Relaxed structures from a DFT study of Ge on N's site at the extrinsic stacking fault on (0001) in GaN (P63mc)

They can include metastable forms and reference structures, such as a clean host or a free molecule. Learned potentials proposed many of the starting structures, and made any amorphous part.

A guest at one site (Ga132GeN131, charge -1), relaxed in r2SCAN:
264
Lattice="9.551 -5.5143 0 0 11.0286 0 0 0 28.5262" pbc="T T T"
N 4.777 -2.757 1.938
N 7.961 -2.758 1.938
N 0.001 0 1.939
N 3.185 0 1.939
N 6.368 -0.001 1.938
N 1.593 2.757 1.939
N 4.776 2.756 1.938
N 7.96 2.757 1.938
N 0.001 5.514 1.938
N 3.184 5.514 1.938
N 6.368 5.514 1.938
N 1.593 8.272 1.938
Ga 6.369 -3.677 2.577
Ga 1.593 -0.92 2.579
Ga 4.777 -0.92 2.579
Ga 7.96 -0.92 2.577
Ga 0.001 1.838 2.579
Ga 3.185 1.838 2.579
Ga 6.368 1.838 2.577
Ga 1.593 4.596 2.579
Ga 4.776 4.595 2.577
Ga 7.96 4.594 2.579
Ga 0.001 7.352 2.577
Ga 3.185 7.352 2.577
N 6.369 -3.677 4.521
N 1.593 -0.921 4.524
N 4.779 -0.921 4.525
N 7.961 -0.92 4.521
N 0 1.838 4.524
N 3.186 1.838 4.524
N 6.368 1.837 4.521
N 1.593 4.597 4.525
N 4.776 4.595 4.521
N 7.958 4.594 4.525
N 0.001 7.352 4.521
N 3.185 7.353 4.521
Ga 7.958 -2.756 5.167
Ga 3.186 -0.001 5.166
Ga 6.371 0.001 5.167
Ga 9.55 0.002 5.167
Ga 1.593 2.758 5.166
Ga 4.779 2.758 5.167
Ga 7.96 2.754 5.167
Ga 3.187 5.516 5.167
Ga 6.365 5.515 5.167
Ga 1.593 8.268 5.167
Ga 4.777 8.268 5.167
Ga 0 11.027 5.166
N 7.955 -2.755 7.11
N 3.189 -0.003 7.108
N 6.375 0.002 7.108
N 9.547 0.004 7.108
N 7.958 2.75 7.108
N 1.593 2.762 7.108
N 4.781 2.759 7.11
N 3.19 5.519 7.108
N 6.361 5.516 7.108
N 9.548 5.512 7.108
N 1.593 8.266 7.11
N 4.778 8.264 7.108
Ga 9.548 -3.674 7.747
Ga 4.789 -0.926 7.743
Ga 3.189 1.84 7.747
Ga 1.593 4.609 7.743
Ga 7.948 4.588 7.743
Ga 1.593 10.105 7.747
Ga 7.962 -0.919 7.766
Ga 6.367 1.836 7.766
Ga 4.774 4.595 7.766
Ga 0 7.354 7.766
Ga 3.186 7.354 7.766
Ga 6.369 7.35 7.766
N 9.549 -3.675 9.685
N 4.805 -0.936 9.674
N 7.967 -0.921 9.71
N 3.187 1.839 9.685
N 6.363 1.832 9.71
N 9.55 1.845 9.71
N 1.593 4.628 9.674
N 4.769 4.593 9.71
N 7.931 4.578 9.674
N 6.373 7.347 9.71
N 3.187 7.359 9.71
N 1.593 10.106 9.685
Ga 3.214 -0.017 10.293
Ga 1.593 2.791 10.293
Ga 9.523 5.497 10.293
Ga 4.783 -2.758 10.36
Ga 7.966 -2.761 10.362
Ga 6.372 -0.006 10.36
Ga 4.771 2.753 10.363
Ga 7.953 2.756 10.36
Ga 0.004 5.52 10.36
Ga 3.182 5.52 10.36
Ga 6.364 5.508 10.36
Ga 1.593 8.278 10.363
N 3.242 -0.033 12.207
N 1.593 2.823 12.207
N 9.495 5.481 12.207
N 4.782 -2.76 12.306
N 7.963 -2.759 12.312
N 6.373 -0.004 12.306
N 4.774 2.755 12.312
N 7.954 2.755 12.306
N 0.002 5.52 12.306
N 3.184 5.52 12.306
N 6.363 5.51 12.306
N 1.593 8.274 12.312
Ga 1.593 0.919 12.697
Ga 7.965 -4.598 12.963
Ga 3.184 -1.833 12.963
Ga 6.369 -1.839 12.962
Ga 4.772 0.917 12.963
Ga 7.96 0.919 12.956
Ga 0.005 3.673 12.963
Ga 3.18 3.673 12.963
Ga 6.368 3.676 12.963
Ga 1.593 6.434 12.962
Ga 4.776 6.433 12.956
Ga 0.001 9.195 12.963
N 6.346 -1.826 14.917
N 9.487 -1.745 14.918
Ge 1.593 0.919 14.915
N 4.89 0.928 14.919
N 7.96 0.919 14.906
N 9.503 3.573 14.919
N 6.39 3.688 14.917
N 3.249 3.769 14.918
N 1.593 6.408 14.917
N 4.776 6.433 14.906
N 7.846 6.442 14.919
N 3.233 9.087 14.919
Ga 4.751 -0.905 15.557
Ga 7.908 -0.882 15.564
Ga 9.545 1.773 15.564
Ga 6.427 1.864 15.564
Ga 1.593 4.566 15.557
Ga 4.829 4.633 15.564
Ga 7.985 4.609 15.557
Ga 3.191 7.288 15.564
Ga 6.309 7.378 15.564
Ga 9.34 -3.555 15.65
Ga 3.396 1.96 15.65
Ga 1.592 9.865 15.65
N 6.347 -3.661 17.531
N 4.767 -0.914 17.522
N 7.936 -0.91 17.531
N 6.389 1.854 17.531
N 1.593 4.584 17.522
N 4.801 4.605 17.531
N 7.97 4.6 17.522
N 0.004 7.326 17.531
N 3.181 7.326 17.531
N 9.487 -3.639 17.622
N 3.25 1.875 17.623
N 1.593 10.034 17.623
Ga 7.912 -2.73 18.216
Ga 0.01 0.005 18.156
Ga 3.176 0.005 18.156
Ga 6.353 0.016 18.164
Ga 9.545 -0.022 18.164
Ga 1.593 2.746 18.156
Ga 4.824 2.784 18.216
Ga 7.982 2.761 18.164
Ga 3.191 5.492 18.164
Ga 6.383 5.531 18.164
Ga 1.593 8.216 18.216
Ga 4.754 8.276 18.164
N 0.001 0 20.127
N 3.184 0 20.126
N 6.362 0.007 20.125
N 9.548 -0.009 20.125
N 1.593 2.756 20.126
N 7.969 2.758 20.125
N 3.188 5.505 20.125
N 6.374 5.521 20.125
N 4.767 8.272 20.125
N 7.938 -2.745 20.162
N 4.798 2.769 20.162
N 1.593 8.246 20.162
Ga 9.548 -3.674 20.746
Ga 3.188 1.84 20.746
Ga 1.593 10.104 20.746
Ga 4.771 -0.916 20.755
Ga 7.952 -0.91 20.768
Ga 6.38 1.84 20.768
Ga 9.548 1.826 20.768
Ga 1.593 4.588 20.755
Ga 4.785 4.604 20.768
Ga 7.965 4.598 20.755
Ga 3.188 7.34 20.768
Ga 6.356 7.355 20.768
N 4.777 -0.92 22.713
N 7.959 -0.915 22.721
N 0 1.838 22.709
N 3.186 1.838 22.709
N 6.373 1.837 22.721
N 9.549 1.834 22.721
N 1.593 4.596 22.713
N 4.778 4.599 22.721
N 7.959 4.594 22.713
N 3.188 7.348 22.721
N 6.364 7.351 22.721
N 1.593 10.108 22.709
Ga 4.775 -2.756 23.349
Ga 7.96 -2.758 23.341
Ga 0.002 0 23.338
Ga 3.183 0 23.338
Ga 6.366 0 23.349
Ga 1.593 2.755 23.338
Ga 4.776 2.757 23.341
Ga 7.961 2.758 23.349
Ga 0.002 5.512 23.349
Ga 3.184 5.512 23.349
Ga 6.37 5.514 23.349
Ga 1.593 8.271 23.341
N 4.776 -2.757 25.301
N 7.96 -2.758 25.296
N 0.001 0 25.294
N 3.184 0 25.294
N 6.367 0 25.301
N 1.593 2.756 25.294
N 4.776 2.757 25.296
N 7.961 2.758 25.301
N 0.001 5.513 25.301
N 3.184 5.513 25.301
N 6.369 5.514 25.301
N 1.593 8.271 25.296
Ga 6.369 -3.676 25.931
Ga 1.593 -0.919 25.928
Ga 4.775 -0.918 25.932
Ga 7.96 -0.92 25.931
Ga 0.001 1.837 25.928
Ga 3.184 1.837 25.928
Ga 6.368 1.838 25.931
Ga 1.593 4.593 25.932
Ga 4.777 4.594 25.931
Ga 7.962 4.596 25.932
Ga 0.002 7.352 25.931
Ga 3.184 7.352 25.931
N 6.368 -3.676 27.881
N 1.593 -0.919 27.879
N 4.776 -0.919 27.882
N 7.96 -0.92 27.881
N 0.001 1.837 27.879
N 3.184 1.837 27.879
N 6.368 1.838 27.881
N 1.593 4.594 27.882
N 4.777 4.595 27.881
N 7.961 4.595 27.882
N 0.001 7.352 27.881
N 3.184 7.352 27.881
Ga 4.776 -2.757 28.517
Ga 7.961 -2.758 28.517
Ga 0.002 0 28.518
Ga 3.184 0 28.518
Ga 6.368 0 28.517
Ga 1.593 2.756 28.518
Ga 4.776 2.756 28.517
Ga 7.96 2.757 28.517
Ga 0.001 5.514 28.517
Ga 3.185 5.514 28.517
Ga 6.369 5.514 28.517
Ga 1.593 8.272 28.517

A guest at one site (Ga132GeN131, charge -1), relaxed in r2SCAN:
264
Lattice="9.551 -5.5143 0 0 11.0286 0 0 0 28.5262" pbc="T T T"
N 4.774 -2.757 1.928
N 7.959 -2.756 1.932
N 0 0 1.933
N 3.184 -0.001 1.931
N 6.367 0 1.929
N 1.591 2.758 1.932
N 4.776 2.758 1.928
N 7.958 2.756 1.932
N 0 5.513 1.928
N 3.183 5.514 1.929
N 6.366 5.514 1.932
N 1.592 8.271 1.931
Ga 6.365 -3.675 2.571
Ga 1.592 -0.92 2.575
Ga 4.777 -0.921 2.575
Ga 7.959 -0.916 2.575
Ga 0 1.839 2.576
Ga 3.186 1.839 2.571
Ga 6.365 1.837 2.575
Ga 1.591 4.598 2.575
Ga 4.773 4.594 2.575
Ga 7.958 4.595 2.576
Ga 0 7.35 2.571
Ga 3.186 7.351 2.575
N 6.362 -3.673 4.51
N 1.595 -0.921 4.519
N 4.78 -0.922 4.516
N 7.959 -0.913 4.516
N 0 1.842 4.519
N 3.189 1.841 4.51
N 6.362 1.835 4.516
N 1.592 4.601 4.516
N 4.771 4.593 4.516
N 7.956 4.593 4.519
N 0 7.347 4.51
N 3.188 7.349 4.516
Ga 4.774 -2.757 5.173
Ga 7.951 -2.752 5.155
Ga 0 0 5.161
Ga 3.193 0.005 5.155
Ga 6.367 0 5.173
Ga 7.959 2.747 5.155
Ga 1.6 2.763 5.155
Ga 4.776 2.758 5.173
Ga 0 5.513 5.173
Ga 3.184 5.514 5.173
Ga 6.358 5.519 5.155
Ga 1.592 8.261 5.155
N 4.773 -2.755 7.116
N 7.941 -2.746 7.089
N 0 0 7.104
N 3.202 0.011 7.089
N 6.368 0 7.116
N 7.959 2.736 7.089
N 1.61 2.768 7.089
N 4.779 2.759 7.116
N 0 5.511 7.116
N 3.184 5.515 7.116
N 6.349 5.525 7.089
N 1.592 8.25 7.089
Ga 1.623 -0.936 7.704
Ga 0 1.874 7.704
Ga 7.929 4.578 7.704
Ga 6.367 -3.675 7.767
Ga 4.777 -0.918 7.77
Ga 7.958 -0.918 7.77
Ga 3.185 1.839 7.767
Ga 6.368 1.837 7.77
Ga 1.594 4.596 7.77
Ga 4.774 4.597 7.77
Ga 0 7.352 7.767
Ga 3.184 7.351 7.77
N 1.652 -0.953 9.617
N 0.001 1.908 9.617
N 7.9 4.561 9.617
N 6.368 -3.676 9.715
N 4.781 -0.919 9.713
N 7.958 -0.914 9.713
N 3.183 1.838 9.714
N 6.365 1.835 9.713
N 1.594 4.6 9.713
N 4.771 4.595 9.713
N 3.187 7.349 9.713
N 0 7.354 9.714
Ga 0 0 10.098
Ga 4.774 -2.756 10.364
Ga 7.963 -2.761 10.369
Ga 3.179 0 10.369
Ga 6.368 0 10.362
Ga 1.589 2.754 10.369
Ga 4.778 2.759 10.364
Ga 7.962 2.762 10.369
Ga 0 5.512 10.364
Ga 3.184 5.515 10.362
Ga 6.373 5.514 10.369
Ga 1.59 8.277 10.369
N 4.753 -2.743 12.319
N 7.893 -2.664 12.323
Ge 0.001 0.001 12.317
N 3.297 0.012 12.323
N 6.368 0 12.312
N 7.913 2.654 12.323
N 4.799 2.771 12.319
N 1.659 2.85 12.323
N 0 5.488 12.319
N 3.184 5.515 12.312
N 6.254 5.526 12.323
N 1.639 8.169 12.323
Ga 3.158 -1.822 12.96
Ga 6.315 -1.8 12.968
Ga 4.835 0.947 12.968
Ga 7.953 0.854 12.968
Ga 0 3.646 12.96
Ga 3.237 3.714 12.968
Ga 6.394 3.692 12.96
Ga 1.598 6.369 12.968
Ga 4.717 6.461 12.968
Ga 7.749 -4.474 13.057
Ga 1.803 1.041 13.057
Ga 0 8.948 13.057
N 3.172 -1.831 14.924
N 6.343 -1.828 14.935
N 4.797 0.936 14.935
N 7.963 0.893 14.935
N 0 3.663 14.924
N 3.209 3.686 14.935
N 6.379 3.683 14.924
N 1.588 6.407 14.935
N 4.755 6.45 14.935
N 7.894 -4.557 15.029
N 1.658 0.957 15.029
N 0 9.115 15.029
Ga 6.32 -3.648 15.62
Ga 1.583 -0.913 15.562
Ga 4.759 -0.903 15.564
Ga 7.954 -0.942 15.564
Ga 0 1.828 15.562
Ga 6.39 1.845 15.564
Ga 3.232 1.866 15.62
Ga 1.597 4.573 15.564
Ga 4.793 4.611 15.564
Ga 7.969 4.601 15.562
Ga 0 7.297 15.62
Ga 3.162 7.359 15.564
N 1.592 -0.919 17.536
N 4.768 -0.912 17.527
N 7.957 -0.929 17.527
N 0 1.839 17.536
N 6.377 1.841 17.527
N 1.594 4.586 17.527
N 4.783 4.602 17.527
N 7.958 4.595 17.536
N 3.174 7.355 17.527
N 6.343 -3.662 17.569
N 3.207 1.852 17.569
N 0 7.325 17.569
Ga 7.957 -2.763 18.168
Ga 4.756 -2.746 18.177
Ga 0 0 18.163
Ga 3.18 0.005 18.168
Ga 6.367 0 18.157
Ga 1.594 2.752 18.168
Ga 4.795 2.769 18.177
Ga 7.965 2.758 18.168
Ga 0 5.492 18.177
Ga 3.184 5.514 18.157
Ga 6.371 5.519 18.168
Ga 1.586 8.273 18.168
N 4.767 -2.753 20.13
N 7.958 -2.758 20.124
N 0 0 20.122
N 3.183 0.001 20.124
N 6.367 0 20.116
N 1.592 2.756 20.124
N 4.783 2.761 20.13
N 7.96 2.757 20.124
N 0 5.505 20.13
N 3.183 5.514 20.116
N 6.367 5.515 20.124
N 1.59 8.271 20.124
Ga 6.364 -3.675 20.75
Ga 3.186 1.84 20.749
Ga 0 7.349 20.749
Ga 1.591 -0.919 20.752
Ga 4.774 -0.915 20.754
Ga 7.956 -0.922 20.754
Ga 0 1.837 20.752
Ga 6.371 1.837 20.754
Ga 1.594 4.592 20.754
Ga 4.776 4.599 20.754
Ga 7.959 4.595 20.752
Ga 3.179 7.351 20.754
N 6.366 -3.676 22.704
N 1.591 -0.919 22.706
N 4.775 -0.918 22.707
N 7.957 -0.92 22.707
N -0.001 1.838 22.706
N 3.184 1.838 22.704
N 6.368 1.837 22.707
N 1.593 4.594 22.707
N 4.775 4.596 22.707
N 7.959 4.595 22.706
N -0.001 7.351 22.704
N 3.182 7.351 22.707
Ga 4.774 -2.757 23.337
Ga 7.958 -2.758 23.338
Ga -0.001 0 23.338
Ga 3.183 0 23.338
Ga 6.367 0 23.341
Ga 1.592 2.756 23.338
Ga 4.775 2.757 23.337
Ga 7.96 2.757 23.338
Ga -0.001 5.513 23.337
Ga 3.183 5.514 23.341
Ga 6.367 5.515 23.338
Ga 1.59 8.271 23.338
N 4.775 -2.758 25.288
N 7.958 -2.758 25.288
N -0.001 0 25.289
N 3.183 0 25.288
N 6.367 0 25.29
N 1.591 2.756 25.288
N 4.775 2.757 25.288
N 7.959 2.757 25.288
N -0.001 5.514 25.288
N 3.183 5.514 25.29
N 6.367 5.514 25.288
N 1.591 8.271 25.288
Ga 6.367 -3.677 25.925
Ga 1.591 -0.919 25.925
Ga 4.774 -0.919 25.925
Ga 7.959 -0.92 25.925
Ga -0.001 1.837 25.925
Ga 3.183 1.838 25.925
Ga 6.367 1.838 25.925
Ga 1.591 4.594 25.925
Ga 4.775 4.595 25.925
Ga 7.959 4.595 25.925
Ga -0.001 7.352 25.925
Ga 3.183 7.352 25.925
N 6.367 -3.677 27.873
N 1.591 -0.919 27.873
N 4.775 -0.919 27.871
N 7.958 -0.92 27.871
N -0.001 1.838 27.873
N 3.183 1.838 27.873
N 6.367 1.838 27.871
N 1.591 4.595 27.871
N 4.775 4.595 27.871
N 7.959 4.595 27.873
N -0.001 7.352 27.873
N 3.183 7.352 27.871
Ga 4.774 -2.757 28.511
Ga 7.959 -2.757 28.513
Ga -0.001 0 28.514
Ga 3.183 -0.001 28.513
Ga 6.367 0 28.511
Ga 1.591 2.757 28.513
Ga 4.776 2.757 28.511
Ga 7.958 2.757 28.513
Ga -0.001 5.513 28.511
Ga 3.183 5.514 28.511
Ga 6.366 5.514 28.513
Ga 1.592 8.271 28.513

A guest at one site (Ga132GeN131, charge -1), relaxed in r2SCAN:
264
Lattice="9.551 -5.5143 0 0 11.0286 0 0 0 28.5262" pbc="T T T"
Ga 4.776 -2.757 -0.002
Ga 7.961 -2.759 -0.002
Ga 7.959 2.755 -0.002
Ga 0.002 5.512 -0.002
Ga 6.367 5.512 -0.002
Ga 1.593 8.272 -0.002
N 4.776 -2.757 1.948
N 7.961 -2.758 1.948
N 0.001 -0.001 1.946
N 3.184 0 1.946
N 6.368 -0.001 1.946
N 1.593 2.756 1.946
N 4.776 2.756 1.946
N 7.959 2.756 1.948
N 0.001 5.513 1.948
N 3.184 5.513 1.946
N 6.367 5.513 1.948
N 1.593 8.271 1.948
Ga 6.368 -3.677 2.583
Ga 1.593 -0.919 2.584
Ga 4.776 -0.919 2.584
Ga 7.96 -0.92 2.583
Ga 0.001 1.837 2.584
Ga 3.184 1.837 2.583
Ga 6.368 1.837 2.584
Ga 1.593 4.594 2.584
Ga 4.776 4.594 2.584
Ga 7.96 4.594 2.583
Ga 0.001 7.352 2.583
Ga 3.184 7.352 2.583
N 6.368 -3.677 4.53
N 1.592 -0.92 4.531
N 4.777 -0.92 4.531
N 7.96 -0.92 4.531
N 0.001 1.837 4.531
N 3.185 1.837 4.531
N 6.368 1.837 4.531
N 1.593 4.595 4.531
N 4.776 4.595 4.531
N 7.96 4.594 4.531
N 0.001 7.352 4.53
N 3.185 7.352 4.531
Ga 4.777 -2.758 5.171
Ga 7.959 -2.758 5.171
Ga 3.184 -0.001 5.171
Ga 6.369 -0.001 5.172
Ga 1.592 2.757 5.171
Ga 4.777 2.757 5.171
Ga 7.961 2.756 5.171
Ga 0.001 5.515 5.171
Ga 3.184 5.515 5.172
Ga 6.368 5.515 5.171
Ga 1.592 8.27 5.171
Ga 0 11.028 5.172
N 4.779 -2.758 7.115
N 7.958 -2.759 7.115
N 3.184 -0.002 7.115
N 6.371 -0.002 7.116
N 1.592 2.757 7.115
N 4.777 2.757 7.115
N 7.962 2.755 7.115
N 0.001 5.516 7.115
N 3.184 5.517 7.116
N 6.367 5.516 7.115
N 9.549 5.512 7.117
N 1.59 8.27 7.115
Ga 6.368 -3.677 7.767
Ga 9.55 -3.677 7.758
Ga 4.778 -0.921 7.758
Ga 7.965 -0.922 7.759
Ga 3.184 1.838 7.756
Ga 6.37 1.837 7.758
Ga 1.592 4.597 7.758
Ga 4.777 4.597 7.758
Ga 7.955 4.592 7.759
Ga 0.001 7.352 7.767
Ga 3.184 7.358 7.759
Ga 1.591 10.108 7.758
N 6.368 -3.677 9.713
N 9.549 -3.68 9.699
N 4.781 -0.92 9.699
N 7.973 -0.927 9.7
N 3.184 1.838 9.697
N 6.371 1.834 9.699
N 1.594 4.599 9.699
N 4.775 4.599 9.699
N 7.947 4.587 9.7
N 0.001 7.352 9.713
N 3.184 7.367 9.699
N 1.588 10.108 9.699
Ga 3.184 -0.004 10.336
Ga 6.382 -0.008 10.332
Ga 1.589 2.759 10.336
Ga 4.779 2.759 10.336
Ga 3.184 5.53 10.333
Ga 9.538 5.506 10.333
Ga 4.777 -2.753 10.359
Ga 7.963 -2.761 10.359
Ga 7.956 2.754 10.359
Ga 0.005 5.513 10.359
Ga 6.364 5.513 10.359
Ga 1.592 8.276 10.359
N 7.966 -2.763 12.305
N 4.778 -2.749 12.305
N 3.184 -0.004 12.275
N 6.398 -0.018 12.265
N 1.589 2.759 12.275
N 4.779 2.759 12.275
N 7.954 2.751 12.305
N 0.009 5.511 12.305
N 3.184 5.548 12.265
N 6.36 5.511 12.305
N 9.522 5.497 12.265
N 1.591 8.279 12.305
Ga 1.562 0.901 12.884
Ga 4.807 0.901 12.884
Ga 3.184 3.711 12.884
Ga 3.184 -1.831 12.96
Ga 6.376 -1.839 12.956
Ga 7.964 0.912 12.956
Ga 0.007 3.672 12.96
Ga 6.361 3.672 12.96
Ga 9.543 3.675 12.956
Ga 1.596 6.44 12.956
Ga 4.773 6.44 12.956
Ga 7.955 6.426 12.956
N 1.534 0.885 14.797
N 4.835 0.885 14.797
N 3.184 3.744 14.797
N 3.184 -1.834 14.91
N 6.375 -1.84 14.902
N 7.965 0.913 14.902
N 0.004 3.674 14.91
N 6.364 3.674 14.91
N 9.544 3.674 14.902
N 1.595 6.44 14.902
N 4.774 6.44 14.902
N 7.955 6.427 14.902
Ga 3.184 1.838 15.276
Ga 6.368 -3.677 15.55
Ga 0.001 7.352 15.55
Ga 1.591 -0.913 15.559
Ga 4.777 -0.913 15.559
Ga 7.961 -0.92 15.563
Ga 0.006 1.834 15.559
Ga 6.363 1.833 15.559
Ga 1.598 4.592 15.559
Ga 4.77 4.593 15.559
Ga 7.958 4.594 15.563
Ga 3.184 7.354 15.563
N 6.368 -3.677 17.498
N 9.438 -3.671 17.514
N 4.828 -1.021 17.514
N 7.94 -0.908 17.519
Ge 3.184 1.838 17.488
N 6.482 1.843 17.514
N 7.979 4.606 17.519
N 1.531 4.69 17.514
N 4.837 4.691 17.514
N 3.184 7.329 17.519
N 0.001 7.352 17.498
N 1.54 10.008 17.514
Ga 7.901 -2.737 18.162
Ga 3.184 -0.243 18.235
Ga 0.024 0.013 18.163
Ga 6.344 0.013 18.163
Ga 9.504 0.04 18.162
Ga 8.018 2.777 18.162
Ga 1.382 2.878 18.235
Ga 4.986 2.878 18.234
Ga 3.184 5.486 18.163
Ga 6.415 5.554 18.162
Ga 1.581 8.21 18.162
Ga 4.787 8.21 18.162
N 7.943 -2.751 20.126
N 0.006 0.003 20.129
N 6.362 0.003 20.128
N 9.538 0.01 20.126
N 7.976 2.763 20.126
N 3.184 5.507 20.129
N 6.381 5.524 20.126
N 1.59 8.253 20.126
N 4.779 8.253 20.126
N 3.184 -0.074 20.202
N 1.529 2.793 20.202
N 4.839 2.793 20.202
Ga 3.184 1.837 20.668
Ga 6.368 -3.677 20.77
Ga 9.526 -3.679 20.785
Ga 4.791 -0.941 20.785
Ga 7.955 -0.917 20.759
Ga 6.394 1.835 20.785
Ga 1.582 4.618 20.785
Ga 4.787 4.618 20.785
Ga 7.965 4.597 20.759
Ga 3.184 7.346 20.759
Ga 0 7.352 20.77
Ga 1.577 10.088 20.785
N 6.368 -3.677 22.726
N 9.539 -3.684 22.738
N 4.789 -0.928 22.738
N 7.962 -0.921 22.72
N 3.184 1.837 22.677
N 6.381 1.83 22.738
N 1.592 4.609 22.738
N 4.776 4.609 22.738
N 7.957 4.593 22.72
N 0.001 7.352 22.726
N 3.184 7.354 22.72
N 1.58 10.101 22.739
Ga 3.184 0.006 23.326
Ga 1.598 2.753 23.326
Ga 4.77 2.753 23.326
Ga 7.956 -2.756 23.359
Ga 6.374 -0.005 23.362
Ga 9.548 0.001 23.359
Ga 7.963 2.759 23.359
Ga 3.184 5.521 23.362
Ga 6.372 5.515 23.359
Ga 9.545 5.51 23.362
Ga 1.593 8.267 23.359
Ga 4.776 8.267 23.359
N 7.958 -2.756 25.312
N 3.184 0 25.293
N 6.37 -0.002 25.314
N 9.549 0 25.312
N 1.594 2.755 25.293
N 4.775 2.755 25.293
N 7.962 2.758 25.312
N 3.184 5.515 25.314
N 6.371 5.514 25.312
N 9.55 5.512 25.314
N 1.593 8.267 25.312
N 4.775 8.267 25.312
Ga 6.368 -3.677 25.943
Ga 1.596 -0.919 25.933
Ga 4.773 -0.919 25.933
Ga 7.959 -0.92 25.945
Ga 0.004 1.839 25.933
Ga 3.184 1.837 25.926
Ga 6.365 1.839 25.933
Ga 1.592 4.591 25.933
Ga 4.777 4.591 25.933
Ga 7.96 4.595 25.945
Ga 0.001 7.351 25.943
Ga 3.184 7.351 25.945
N 6.368 -3.677 27.894
N 1.594 -0.92 27.888
N 4.775 -0.92 27.888
N 7.96 -0.92 27.895
N 0.002 1.838 27.888
N 3.184 1.837 27.883
N 6.367 1.838 27.888
N 1.592 4.593 27.888
N 4.776 4.593 27.888
N 7.96 4.594 27.895
N 0.001 7.351 27.894
N 3.184 7.351 27.895
Ga 0.002 0 28.522
Ga 3.184 0 28.521
Ga 6.367 0 28.522
Ga 1.594 2.756 28.521
Ga 4.775 2.756 28.521
Ga 3.184 5.512 28.522
